Relaxed structures: Pnma Mg2SiO4(100) on P63mc AlN(10-10)

1 cell of Mg2SiO4(100) on 2 of AlN(10-10), with [001] along [0001]; the film is strained by +4.9% and +4.4% in the plane and −2.8% along its normal. The learned potential PET-MAD placed the film on the substrate, for up to three pairs of terminations. DFT then relaxed up to 6 Å on each side of the interface, with the rest of the substrate held and the rest of the film rigid, and the same atoms of each slab alone.

The interface (28 Al, 16 Mg, 28 N, 32 O and 8 Si atoms), relaxed in r2SCAN+rVV10:
112
Lattice="0 4.9718 0 -6.2031 0 0 0 0 50.4" pbc="T T F"
N -3.103 3.088 6.77
N -0.002 3.088 6.77
Al -3.104 4.838 6.966
Al -0.003 4.838 6.966
Al -4.653 2.504 7.536
Al -1.552 2.504 7.536
N -4.655 0.605 7.599
N -1.553 0.605 7.599
N -4.654 3.065 9.409
N -1.552 3.065 9.409
Al -4.654 4.949 9.445
Al -1.552 4.949 9.445
N -3.103 0.586 10.296
N -0.002 0.586 10.296
Al -3.103 2.49 10.292
Al -0.001 2.49 10.292
N -3.102 3.066 12.09
N 0 3.066 12.09
Al -3.102 4.963 12.09
Al 0 4.963 12.09
N -4.652 0.58 12.986
N -1.551 0.58 12.986
Al -4.652 2.478 12.986
Al -1.551 2.478 12.986
N -4.652 3.066 14.776
N -1.551 3.066 14.776
Al -4.652 4.963 14.776
Al -1.551 4.963 14.776
N -3.102 0.58 15.672
N 0 0.58 15.672
Al -3.102 2.478 15.672
Al 0 2.478 15.672
N -3.102 3.066 17.462
N 0 3.066 17.462
Al -3.102 4.963 17.462
Al 0 4.963 17.462
N -4.652 0.58 18.358
N -1.551 0.58 18.358
Al -4.652 2.478 18.358
Al -1.551 2.478 18.358
Al -4.676 4.963 20.139
Al -1.526 4.963 20.139
N -4.652 3.065 20.166
N -1.55 3.065 20.166
N -3.101 0.6 20.951
N 0 0.56 21.07
Al -3.101 2.489 21.063
Al 0 2.456 21.062
Al -3.101 0.04 22.686
N -6.203 3.019 22.862
N -3.101 3.078 22.944
Al -6.203 4.932 22.926
N -4.58 0.525 23.701
N -1.622 0.525 23.701
Al -4.687 2.353 23.721
Al -1.514 2.353 23.721
Mg -3.101 4.436 25.038
O -4.825 3.039 25.468
O -1.375 3.039 25.468
Si -6.202 3.672 26.2
O -6.202 0.275 26.503
O -3.101 0.288 26.739
Mg -4.693 1.51 27.197
Mg -1.508 1.51 27.196
O -6.202 2.843 27.641
O -3.099 2.787 28.076
Si -3.101 4.42 28.185
O -4.422 0.147 28.865
O -1.781 0.145 28.865
Mg -6.202 4.095 29.344
Mg -3.094 1.633 29.937
O -1.304 2.638 30.498
O -4.876 2.654 30.502
O -0.008 0.283 31.232
Si -6.192 1.925 31.192
O -3.107 0.427 31.553
Mg -4.644 4.036 32.111
Mg -1.542 4.036 32.116
O -6.184 2.675 32.676
Si -3.099 1.177 33.037
O -3.081 2.819 32.996
O -4.412 0.446 33.728
O -1.781 0.465 33.728
Mg -6.192 1.474 34.302
Mg -3.09 3.961 34.844
O -1.313 2.935 35.419
O -4.883 2.952 35.419
Si -6.201 3.664 36.11
O -6.185 0.335 36.15
O -3.084 0.191 36.47
Mg -4.646 1.554 37.032
Mg -1.544 1.552 37.034
O -0.006 2.914 37.594
O -3.11 2.77 37.915
Si -3.094 4.413 37.954
O -4.411 0.152 38.647
O -1.778 0.171 38.645
Mg -6.199 4.12 39.222
Mg -3.099 1.593 39.802
O -4.886 2.638 40.299
O -1.312 2.64 40.299
Si -6.201 1.935 40.972
O -6.202 0.305 41.122
O -3.098 0.309 41.402
Mg -1.622 3.949 41.982
Mg -4.578 3.95 41.979
O -6.202 2.71 42.477
O -3.1 2.699 42.676
Si -3.1 1.097 42.883
O -4.461 0.467 43.545
O -1.742 0.465 43.548
Mg 0 1.183 43.659

The strained slab of Pnma Mg2SiO4(100) alone (16 Mg, 32 O and 8 Si atoms), relaxed in r2SCAN+rVV10:
56
Lattice="0 4.9718 0 -6.2031 0 0 0 0 32" pbc="T T F"
O -4.846 2.941 7.013
O -1.354 2.941 7.013
Mg -3.1 3.644 6.964
Si -6.201 3.575 7.683
O -6.201 0.208 7.886
O -3.1 0.235 8.091
Mg -4.732 1.459 8.586
Mg -1.467 1.459 8.586
O -6.201 2.792 9.165
O -3.099 2.808 9.436
Si -3.1 4.438 9.602
O -4.417 0.165 10.27
O -1.783 0.163 10.271
Mg -6.201 4.078 10.774
Mg -3.094 1.643 11.358
O -1.304 2.644 11.925
O -4.876 2.66 11.929
Si -6.192 1.931 12.618
O -0.008 0.289 12.658
O -3.107 0.433 12.979
Mg -4.644 4.042 13.538
Mg -1.542 4.042 13.542
O -6.184 2.682 14.102
O -3.081 2.825 14.422
Si -3.099 1.183 14.463
O -4.412 0.452 15.155
O -1.781 0.471 15.155
Mg -6.192 1.48 15.729
Mg -3.091 3.967 16.27
O -1.313 2.941 16.845
O -4.884 2.958 16.845
Si -6.201 3.67 17.536
O -6.185 0.341 17.577
O -3.084 0.197 17.897
Mg -4.646 1.56 18.458
Mg -1.544 1.558 18.46
O -0.006 2.92 19.02
O -3.11 2.776 19.341
Si -3.095 4.419 19.381
O -4.411 0.158 20.073
O -1.778 0.176 20.071
Mg -6.199 4.126 20.648
Mg -3.099 1.599 21.228
O -4.886 2.644 21.726
O -1.312 2.646 21.725
Si -6.201 1.941 22.398
O -6.202 0.311 22.548
O -3.098 0.315 22.829
Mg -4.578 3.956 23.406
Mg -1.622 3.955 23.409
O -6.202 2.716 23.904
O -3.1 2.705 24.102
Si -3.1 1.103 24.309
O -4.461 0.473 24.972
O -1.742 0.47 24.975
Mg -0.001 1.189 25.085
